Relaxed crystal structures

MgNiSnO4 (Imma), relaxed in r2SCAN:
{"group": "Imma", "cell": {"a": 6.028, "b": 6.215, "c": 8.536}, "sites": [["Mg", "4e", 0, 0.25, 0.6338], ["Ni", "4c", 0.25, 0.25, 0.25], ["Sn", "4a", 0, 0, 0], ["O", "8h", 0, 0.0177, 0.2377], ["O", "8i", 0.2329, 0.25, 0.0037]]}

Li2NiSn3O8 (R-3m), relaxed in r2SCAN:
{"group": "R-3m", "cell": {"a": 6.245, "c": 14.688}, "sites": [["Li", "6c", 0, 0, 0.3804], ["Ni", "3a", 0, 0, 0], ["Sn", "9d", 0.5, 0, 0.5], ["O", "6c", 0, 0, 0.243], ["O", "18h", 0.1511, 0.8489, 0.0892]]}

Li2CoSn3O8 (R-3m), relaxed in r2SCAN:
{"group": "R-3m", "cell": {"a": 6.244, "c": 14.886}, "sites": [["Li", "6c", 0, 0, 0.3811], ["Co", "3a", 0, 0, 0], ["Sn", "9d", 0.5, 0, 0.5], ["O", "6c", 0, 0, 0.2424], ["O", "18h", 0.1516, 0.8484, 0.0903]]}

Li2NiSn3O8 (P4332), relaxed in r2SCAN:
{"group": "P4_332", "cell": {"a": 8.705}, "sites": [["Li", "8c", -0.0017, -0.0017, -0.0017], ["Ni", "4b", 0.625, 0.625, 0.625], ["Sn", "12d", 0.125, 0.365, 0.885], ["O", "8c", 0.3907, 0.3907, 0.3907], ["O", "24e", 0.1191, 0.1154, 0.3871]]}

Li2NiSn3O8 (R-3m), relaxed in r2SCAN+U:
{"group": "R-3m", "cell": {"a": 6.242, "c": 14.725}, "sites": [["Li", "6c", 0, 0, 0.3807], ["Ni", "3a", 0, 0, 0], ["Sn", "9d", 0.5, 0, 0.5], ["O", "6c", 0, 0, 0.2428], ["O", "18h", 0.1512, 0.8488, 0.0895]]}

SnMoO4 (Cmmm), relaxed in r2SCAN:
{"group": "Cmmm", "cell": {"a": 6.651, "b": 6.683, "c": 3.197}, "sites": [["Sn", "2a", 0, 0, 0], ["Mo", "2c", 0.5, 0, 0.5], ["O", "4g", 0.3108, 0, 0], ["O", "4j", 0, 0.1972, 0.5]]}
